Relaxed structures from a DFT study of the aqueous cleavage of the Si-N bond of Si(OH)3-NHSiH3 (a cluster model of silicon nitride) by water (helped by NH3); 3 further explicit waters

They can include metastable forms and fragments. Learned potentials proposed many of the starting structures.

The reactants' complex (18 H, 2 N, 7 O and 2 Si atoms, singlet), relaxed in B3LYP-D4 in a continuum of water:
29
pbc="F F F"
O 0.24 -1.382 -0.521
Si 1.392 -0.423 -1.054
O 0.86 0.824 -2
O 2.539 -1.183 -1.992
N 2.27 0.242 0.305
Si 2.752 -0.659 1.717
O -3.197 0.318 -0.699
N -1.344 -0.456 1.405
O -1.196 2.245 -0.884
O -1.892 -1.635 -2.033
O 0.262 1.975 1.49
H -0.685 -0.885 0.665
H 0.092 1.343 -1.649
H 2.231 -1.585 -2.818
H 2.965 0.943 0.03
H 3.559 -1.869 1.405
H 3.563 0.234 2.581
H 1.547 -1.101 2.459
H -2.838 -0.425 -1.253
H -4.109 0.462 -0.993
H -0.903 0.406 1.764
H -1.519 -1.108 2.173
H -2.231 -0.207 0.938
H -1.954 1.622 -0.81
H -0.79 2.27 0.01
H -2.235 -2.532 -1.91
H -1.05 -1.588 -1.474
H 1.029 1.482 1.106
H 0.642 2.672 2.044

The products' complex (18 H, 2 N, 7 O and 2 Si atoms, singlet), relaxed in B3LYP-D4 in a continuum of water:
29
pbc="F F F"
O -0.303 0.65 -0.472
Si 1.277 0.439 -0.603
O 1.734 -1.145 -0.59
O 1.987 1.224 0.68
N 0.46 -2.538 1.455
Si 0.725 -1.798 3.007
O -1.719 1.218 -2.626
N -1.226 2.013 1.552
O -2.005 -1.316 0.159
O 0.437 0.756 -4.232
O 1.939 1.091 -1.964
H 0.714 -3.524 1.374
H 1.333 -1.69 0.145
H 2.94 1.102 0.799
H -0.479 -2.398 1.06
H 2.18 -1.805 3.294
H 0.031 -2.471 4.14
H 0.232 -0.404 2.923
H -1.937 2.161 -2.601
H -1.199 1.042 -1.784
H -0.923 1.563 2.422
H -0.832 1.459 0.692
H -2.251 2.028 1.528
H -2.312 -1.709 -0.67
H -1.356 -0.609 -0.116
H 0.389 -0.159 -4.548
H -0.416 0.911 -3.751
H -0.881 2.979 1.543
H 1.463 0.929 -2.816

An intermediate (18 H, 2 N, 7 O and 2 Si atoms, singlet), relaxed in B3LYP-D4 in a continuum of water:
29
pbc="F F F"
O -1.69 1.502 1.475
Si -1.103 0.601 0.195
O -0.972 1.412 -1.276
O -2.591 -0.142 -0.187
N -0.336 -0.947 0.442
Si -1.179 -2.449 0.684
O 0.687 1.443 0.62
N 1.532 0.906 3.069
O 1.078 -1.329 -2.12
O 2.522 0.835 -1.262
O -0.873 -0.01 -3.618
H 3.384 0.54 -0.931
H -0.25 2.052 -1.349
H -3.331 0.457 -0.349
H 0.591 -0.929 0.864
H -2.22 -2.401 1.742
H -0.15 -3.436 1.109
H -1.804 -2.952 -0.563
H 1.048 1.24 1.571
H 1.416 1.224 -0.023
H 1.999 1.692 3.526
H 2.185 0.119 3.094
H 0.739 0.649 3.663
H 0.438 -0.964 -2.773
H 0.575 -1.296 -1.275
H -1.084 2.158 1.848
H 2.098 0.026 -1.648
H -1.688 -0.523 -3.731
H -1.018 0.524 -2.799

An intermediate (18 H, 2 N, 7 O and 2 Si atoms, singlet), relaxed in B3LYP-D4 in a continuum of water:
29
pbc="F F F"
O -3.154 -0.412 -0.677
Si -1.545 -0.235 -0.16
O -1.018 -0.361 -1.874
O -2.016 -0.079 1.556
N -0.75 1.314 -0.082
Si -0.237 2.257 -1.426
O 1.329 -1.259 1.977
N 2.754 -0.151 -0.148
O 1.463 -1.105 -2.448
O -0.726 -1.69 0.225
O -0.135 0.712 3.3
H -3.79 -0.335 0.047
H -1.719 -0.608 -2.491
H -2.354 -0.905 1.93
H -0.744 1.789 0.817
H 0.127 3.599 -0.881
H 0.974 1.752 -2.123
H -1.281 2.49 -2.459
H 0.57 -1.503 1.39
H 0.944 -0.562 2.558
H 2.26 -0.529 0.703
H 3.738 -0.435 -0.131
H 2.293 -0.522 -1.018
H 0.509 -0.848 -2.285
H 1.462 -2.073 -2.487
H -0.342 -2.111 -0.557
H 2.707 0.873 -0.145
H -0.439 0.495 4.193
H -0.883 0.443 2.695

An intermediate (18 H, 2 N, 7 O and 2 Si atoms, singlet), relaxed in B3LYP-D4 in a continuum of water:
29
pbc="F F F"
O -1.106 -1.742 -1.986
Si -0.869 -0.834 -0.536
O -0.31 0.576 -1.218
O 0.288 -1.856 0.145
N -0.728 0.17 1.241
Si -1.457 -0.59 2.694
O 2.36 1.288 2.154
N -0.154 0.861 -3.901
O 2.141 -1.509 2.205
O 1.699 2.153 -0.349
O -2.476 -0.995 -0.086
H -0.351 -1.77 -2.59
H 0.602 0.31 -4.315
H 0.483 -2.633 -0.4
H -1.168 1.082 1.075
H -2.86 -0.138 2.782
H -0.704 -0.122 3.881
H -1.365 -2.057 2.59
H 1.794 1.757 2.785
H 2.122 1.658 1.265
H -0.272 0.633 -2.231
H 0.025 1.837 -4.153
H -1.013 0.587 -4.384
H 1.515 -1.677 1.469
H 2.238 -0.532 2.215
H 0.939 1.592 -0.66
H 1.368 3.063 -0.371
H 0.262 0.387 1.404
H -3.003 -1.498 -0.723
